Relaxed structures: amorphous As21Ge7S72

A learned potential made each cell by melting and quenching, and set its density. DFT then relaxed only the atoms.

A cell of the glass (As16Ge6S57), relaxed in r2SCAN-D3:
79
Lattice="13.0321 0 0 0 13.0321 0 0 0 13.0321" pbc="T T T"
Ge 5.33 6.953 0.027
S 3.66 8.393 0.011
S 4.664 0.301 0.241
S 1.923 11.033 0.558
S 8.193 0.074 0.684
S 11.456 0.542 0.907
S 1.578 4.734 0.862
As 4.749 3.726 1.008
As 11.063 6.637 1.122
S 6.997 3.42 1.207
S 11.273 11.643 1.633
S 10.902 4.519 1.912
S 9.122 7.653 1.907
Ge 0.344 11.069 2.099
S 5.606 6.953 2.235
As 3.854 8.422 2.28
S 1.224 5.92 2.494
S 4.954 10.455 2.7
S 6.878 10.019 3.2
S 0.032 9.241 3.311
As 7.063 3.018 3.45
Ge 12.466 4.916 3.441
S 1.213 12.661 3.426
S 5.851 1.099 3.512
S 9.13 1.991 3.489
S 12.843 2.882 4.339
As 8.794 0.23 4.85
S 3.032 2.807 4.816
S 6.862 8.905 4.937
S 11.777 6.371 4.985
As 12.09 10.445 5.006
S 0.776 11.916 5.311
S 6.587 0.675 5.356
S 3.367 6.473 5.362
S 1.171 3.325 5.775
As 10.272 4.81 5.776
As 5.082 5.315 6.084
S 4.375 10.85 6.159
S 4.228 3.13 6.385
As 6.609 10.556 6.488
S 8.816 6.196 6.804
S 1.64 9.026 6.84
S 12.633 9.296 6.904
S 9.186 0.918 7.001
As 1.987 6.799 7.21
S 11.392 4.032 7.589
S 4.145 12.269 7.642
S 10.635 12.644 7.67
S 12.373 0.708 7.813
S 4.882 5.718 8.388
S 6.717 9.289 8.354
S 3.753 7.395 8.514
As 2.232 11.657 8.722
S 11.291 5.551 8.932
S 8.296 3.71 8.976
As 9.032 5.85 9.034
As 7.709 10.972 9.506
S 12.212 1.697 9.606
S 2.496 0.572 9.835
S 9.489 9.595 10.128
S 7.046 1.272 10.436
S 3.001 10.187 10.353
S 12.705 11.625 10.712
As 0.603 0.639 11.073
S 1.113 6.754 11.121
As 7.921 3.252 11.189
S 6.385 10.933 11.316
S 12.914 8.383 11.525
S 6.893 7.637 11.629
Ge 1.182 10.232 11.598
S 9.96 2.674 12.079
S 10.101 6.237 12.129
S 9.709 9.859 12.13
As 9.901 0.409 12.25
S 4.823 4.985 12.175
Ge 6.623 12.984 12.178
S 0.37 5.237 12.283
S 4.088 2.092 12.521
Ge 8.772 7.911 12.77

A cell of the glass (As18Ge5S59), relaxed in r2SCAN-D3:
82
Lattice="13.1944 0 0 0 13.1944 0 0 0 13.1944" pbc="T T T"
S 12.441 2.111 0.121
As 12.233 13.066 0.103
As 1.891 6.456 0.369
S 4.157 3.582 0.76
S 2.227 4.208 0.867
S 10.065 13.162 0.86
S 3.964 6.971 1.146
As 1.962 11.842 1.117
S 10.155 9.873 1.156
S 7.568 3.038 1.436
S 11.859 6.976 1.497
Ge 4.103 9.151 1.47
S 9.39 3.811 1.915
S 13.142 12.246 2.02
S 0.463 6.279 2.185
S 2.104 9.833 2.18
S 9.87 11.663 2.202
S 5.228 0.171 2.424
As 11.613 8.952 2.661
Ge 3.036 0.038 2.915
S 5.707 9.241 3.021
S 1.91 1.961 3.128
As 6.253 3.404 3.375
As 9.565 2.533 3.762
S 6.115 1.165 3.972
S 9.863 8.435 4.037
S 11.335 3.542 4.697
S 2.848 5.746 4.708
S 7.866 3.735 4.833
As 4.361 8.703 4.755
S 12.151 0.149 4.883
Ge 1.046 0.925 4.889
S 7.768 11.435 4.894
S 2.528 12.446 4.974
S 4.72 6.505 5.197
S 0.742 8.173 5.206
As 10.942 7.12 5.521
S 5.971 11.285 5.917
S 4.305 2.801 6.087
S 1.48 6.338 6.072
S 8.945 12.516 6.167
As 11.695 1.889 6.268
S 5.82 9.308 6.403
S 12.43 8.604 6.473
S 0.702 2.319 6.595
S 9.353 7.256 7.162
As 4.607 1.042 7.494
S 9.673 11.28 7.632
As 3.496 4.06 7.806
S 9.319 4.098 7.946
S 2.656 8.86 8.094
S 6.766 1.545 8.169
S 5.531 4.881 8.332
S 1.747 12.058 8.425
S 10.232 5.98 8.458
S 3.261 10.726 8.725
S 3.328 2.107 9.017
As 7.861 11.328 9.051
S 9.899 2.9 9.45
As 5.116 6.551 9.809
S 12.846 0.86 10.05
Ge 1.881 7.901 9.979
S 8.591 9.405 10.05
S 12.928 7.368 10.192
Ge 7.168 1.324 10.342
S 12.199 10.793 10.278
S 2.981 5.999 10.39
As 0.79 12.169 10.534
S 8.523 12.764 10.675
S 8.508 3.005 10.991
As 0.592 2.369 11.505
S 5.522 9.652 11.505
S 7.912 6.215 11.552
S 1.942 9.39 11.636
S 5.977 5.565 11.679
As 12.852 9.11 11.68
As 4.061 2.757 11.784
S 5.615 1.104 11.937
As 7.744 9.753 12.101
S 2.41 1.209 12.192
S 8.185 7.675 12.958
S 4.837 10.672 13.139

A cell of the glass (As16Ge6S57), relaxed in r2SCAN-D3:
79
Lattice="13.0321 0 0 0 13.0321 0 0 0 13.0321" pbc="T T T"
S 7.492 10.086 0.167
S 11.578 6.972 0.27
As 2.906 3.06 0.367
S 5.322 5.955 0.425
S 3.361 12.466 0.406
S 1.034 9.551 0.492
As 5.235 0.591 0.983
S 1.785 6.315 1.14
S 8.17 8.617 1.441
As 10.245 9.46 1.88
As 6.012 4.523 2.135
S 11.36 7.498 2.224
S 8.839 0.007 2.416
S 0.517 2.091 2.641
S 4.472 8.439 2.551
S 5.943 11.207 2.757
S 4.291 1.147 2.982
S 12.816 11.642 3.145
S 9.649 1.729 3.203
S 4.102 4.619 3.281
S 7.321 5.897 3.495
As 1.726 8.865 3.937
Ge 7.135 12.717 3.859
S 5.993 1.641 4.023
Ge 4.293 6.729 3.972
Ge 12.768 0.614 4.123
S 0.851 3.517 4.118
S 9.779 9.785 4.091
As 4.982 9.839 4.313
Ge 11.782 10.496 4.749
S 2.903 10.688 4.697
S 10.713 1.191 4.861
S 6.231 6.674 5.075
S 2.532 7.136 5.228
S 2.149 2.523 5.338
S 13.027 8.817 5.423
S 7.813 11.944 5.857
S 0.958 0.945 6.009
S 10.112 4.712 6.461
S 11.567 11.876 6.534
S 7.054 3.783 6.6
S 8.909 3.017 6.799
As 4.746 12.531 6.905
S 6.89 0.169 7.188
As 12.139 3.955 7.185
S 12.898 6.055 7.37
S 12.662 10.909 7.985
S 3.292 5.103 8.127
S 4.775 10.558 8.14
As 4.069 7.232 8.221
S 6.732 4.957 8.269
S 6.734 10.081 8.339
S 3.878 0.965 8.4
S 2.026 8.014 8.899
As 1.345 5.857 9.093
As 10.777 10.799 9.231
S 11.862 3.337 9.403
S 6.409 3.691 9.847
S 10.733 12.98 9.911
S 7.45 10.877 10.099
S 4.696 0.442 10.209
As 8.569 3.056 10.333
S 5.025 6.854 10.289
S 1.65 11.673 10.448
S 11.389 4.872 10.634
S 9.325 5.185 10.562
S 11.6 9.735 11.056
S 5.053 8.672 11.224
As 7.312 8.931 11.272
Ge 2.818 0.258 11.448
S 1.84 2.279 11.514
Ge 0.19 10.961 11.988
As 10.311 12.716 12.123
S 8.233 2.329 12.5
As 0.678 7.506 12.599
S 10.239 1.893 12.657
As 3.269 5.46 12.65
S 5.033 2.55 12.892
S 12.404 12.742 13.026

A cell of the glass (As16Ge6S56), relaxed in r2SCAN-D3:
78
Lattice="12.9757 0 0 0 12.9757 0 0 0 12.9757" pbc="T T T"
S 3.396 9.615 0.067
S 11.573 11.517 0.322
Ge 9.401 11.334 0.411
S 0.674 1.107 0.684
As 1.485 6.714 0.739
S 8.342 0.017 1.394
S 8.764 9.411 1.365
S 6.732 9.752 1.417
S 11.327 3.517 1.522
Ge 4.731 4.014 1.513
S 0.304 8.525 1.515
S 1.318 12.517 1.826
S 6.643 2.983 1.929
S 4.871 12.767 2.094
S 4.698 6.151 2.257
Ge 6.794 11.765 2.419
As 12.858 2.168 2.522
S 1.171 5.268 2.467
As 12.265 11.647 2.524
S 3.444 2.69 2.734
As 11.888 5.325 2.738
S 1.588 9.025 3.029
S 11.362 0.562 3.227
As 5.375 1.668 3.323
S 4.217 5.797 4.233
S 7.757 11.657 4.429
S 10.197 8.98 4.46
S 11.766 4.203 4.744
S 0.946 7.979 4.734
S 9.703 7.001 4.895
S 5.936 5.267 5.206
S 4.116 11.045 5.324
As 3.351 0.239 5.704
S 1.888 3.034 5.758
As 0.586 4.898 5.945
As 6.433 7.354 5.961
Ge 6.159 11.54 5.967
S 0.427 9.262 6.205
S 1.274 12.625 6.234
S 10.881 11.722 6.266
As 11.077 9.481 6.458
S 8.59 6.919 6.594
S 6.171 0.65 6.781
As 0.466 1.697 6.856
S 6.946 10.16 7.536
S 4.342 0.576 7.728
S 12.432 4.484 7.867
S 5.558 6.977 8.021
S 3.198 9.78 8.152
As 10.246 11.793 8.466
S 10.679 1.091 8.587
Ge 5.27 9.115 8.613
S 1.448 1.836 9.011
S 2.527 3.547 9.037
S 9.303 4.465 9.086
As 1.051 5.269 9.317
S 12.147 10.889 9.331
S 11.154 7.332 9.394
S 6.508 2.325 9.785
As 2.08 8.94 9.948
As 9.112 6.543 10.072
S 11.184 1.636 10.48
S 9.124 9.551 10.592
Ge 8.236 3.4 10.7
S 3.372 7.241 10.706
As 11.372 9.225 10.701
S 5.931 9.573 10.692
S 8.815 11.472 11.222
S 0.131 4.581 11.293
S 2.748 10.601 11.403
S 5.926 1.357 11.53
S 9.53 1.816 11.688
S 4.048 2.039 11.94
As 4.901 8.163 12.096
S 7.592 4.982 12.187
S 9.458 5.868 12.239
S 4.133 4.065 12.335
S 12.72 6.34 12.265

A cell of the glass (As18Ge5S59), relaxed in r2SCAN-D3:
82
Lattice="13.1944 0 0 0 13.1944 0 0 0 13.1944" pbc="T T T"
S 12.327 0.522 0.066
S 12.242 2.575 0.179
S 10.326 3.206 0.547
S 0.417 10.838 0.948
S 3.015 2.928 1.076
S 12.194 9.364 1.17
As 4.953 8.183 1.445
S 7.481 4.763 1.526
S 4.126 4.323 2.023
S 6.849 9.367 2.004
As 12.972 12.741 2.048
S 9.861 11.658 2.159
S 2.061 13.145 2.232
S 12.208 5.634 2.288
S 3.47 9.583 2.449
S 1.937 1.957 2.629
S 8.995 5.515 2.641
As 10.691 3.955 2.683
S 6.244 11.162 2.746
As 6.091 3.394 2.836
S 1.922 8.373 3.01
S 9.231 0.132 3.202
S 0.594 4.944 3.392
S 9.717 10.209 3.621
S 6.292 4.729 4.626
As 2.802 7.08 4.699
As 5.21 10.707 4.763
S 5.838 8.49 4.947
S 11.112 10.969 4.917
S 4.793 1.721 5.088
S 0.745 6.12 5.094
As 9.814 12.763 5.415
S 11.624 0.839 5.916
As 1.953 3.045 5.933
As 9.695 5.932 6.002
S 3.155 1.1 6.096
S 11.342 4.341 6.346
As 5.522 3.501 6.412
S 6.719 11.227 6.389
S 2.735 8.465 6.473
S 8.354 2.169 6.7
As 11.267 7.799 6.81
S 3.547 4.42 6.885
As 4.979 8.229 6.984
Ge 10.544 2.401 7.076
S 8.19 5.779 7.633
S 0.662 2.707 7.721
S 5.386 10.466 7.736
S 9.845 8.967 8.07
S 12.432 6.569 8.344
S 5.635 0.692 8.63
Ge 7.797 1.192 8.645
S 9.056 12.559 8.848
S 12.316 12.243 8.926
S 2.033 1.664 8.968
Ge 8.705 7.386 9.107
S 10.919 2.406 9.264
S 2.478 11.783 9.254
S 0.105 8.118 9.381
As 10.773 0.257 10.045
As 5.334 5.275 9.999
S 3.494 6.557 9.955
S 6.921 8.358 10.027
S 3.104 10.028 10.117
S 7.789 2.525 10.433
Ge 5.672 1.803 10.585
As 0.678 12.217 10.585
S 1.097 1.301 10.72
S 4.214 3.448 10.792
S 0.922 4.847 10.874
S 9.448 6.468 10.979
Ge 12.732 7.61 11.506
S 12.339 5.409 11.701
S 5.854 11.842 11.834
As 2.584 6.014 11.986
As 7.585 7.385 11.973
S 6.175 5.599 12.076
As 3.877 10.757 12.163
S 5.236 0.538 12.382
S 4.774 8.714 12.435
S 1.454 7.846 12.616
S 11.286 9.036 12.556

A cell of the glass (As16Ge6S57), relaxed in r2SCAN-D3:
79
Lattice="13.0321 0 0 0 13.0321 0 0 0 13.0321" pbc="T T T"
As 6.697 12.71 0.113
S 8.94 0.197 0.174
S 7.641 4.925 0.163
S 12.691 5.371 0.353
As 12.946 1.318 0.47
Ge 12.96 8.893 0.51
S 9.2 6.354 0.563
S 6.169 1.582 1.206
S 1.985 1.681 1.386
As 4.611 5.034 1.416
S 10.99 9.167 1.537
As 8.398 1.824 1.648
S 11.547 2.608 1.662
S 6.6 11.162 1.855
S 1.508 9.23 2.11
S 2.57 5.319 2.388
S 9.75 5.518 2.355
S 5.9 6.494 2.608
S 4.721 11.448 2.586
S 11.763 10.65 2.785
Ge 2.176 3.224 2.996
S 8.681 0.42 3.459
S 0.24 9.663 3.708
S 3.921 2.05 3.815
As 11.999 1.95 3.827
S 8.991 6.64 3.876
S 0.488 3.548 4.4
S 7.2 3.675 4.636
S 10.89 7.362 4.64
Ge 5.092 6.744 4.667
As 5.099 12.419 4.675
S 10.495 3.297 4.846
S 3.704 8.449 4.91
Ge 8.672 1.997 4.977
Ge 5.12 3.194 5.304
S 2.958 11.595 5.311
S 6.437 10.861 5.571
S 4.057 5.078 5.733
S 1.476 12.933 5.67
S 6.704 7.51 5.986
S 10.465 8.467 6.244
As 5.203 9.167 6.503
S 8.581 0.884 6.889
S 5.088 1.959 7.174
S 11.909 5.516 7.52
S 0.904 12.843 7.703
As 10.098 6.83 7.92
As 0.222 1.978 8.038
Ge 7.149 2.204 7.957
S 7.956 4.271 8.138
S 1.222 7.89 8.247
S 2.249 4.622 8.48
S 2.268 2.543 8.744
S 7.787 9.207 8.889
S 8.409 11.118 9.05
S 4.558 7.149 9.075
S 3.147 10.297 9.079
As 12.881 6.418 9.363
As 4.204 5.023 9.633
S 11.064 7.76 9.723
As 2.683 8.26 9.921
S 12.053 1.6 10.01
S 7.284 1.679 10.098
As 8.6 3.571 10.221
S 9.841 10.881 10.543
As 4.75 11.014 10.521
S 4.033 0.147 10.773
S 7.63 8.627 10.995
S 2.045 12.909 11.079
S 7.206 5.092 11.236
As 0.176 2.883 11.465
S 3.045 5.322 11.617
S 0.363 10.337 11.902
S 8.41 10.266 11.905
S 11.554 4.4 11.982
S 0.443 7.037 12.419
S 3.917 10.294 12.481
S 4.22 6.538 12.78
As 2.037 11.506 12.925
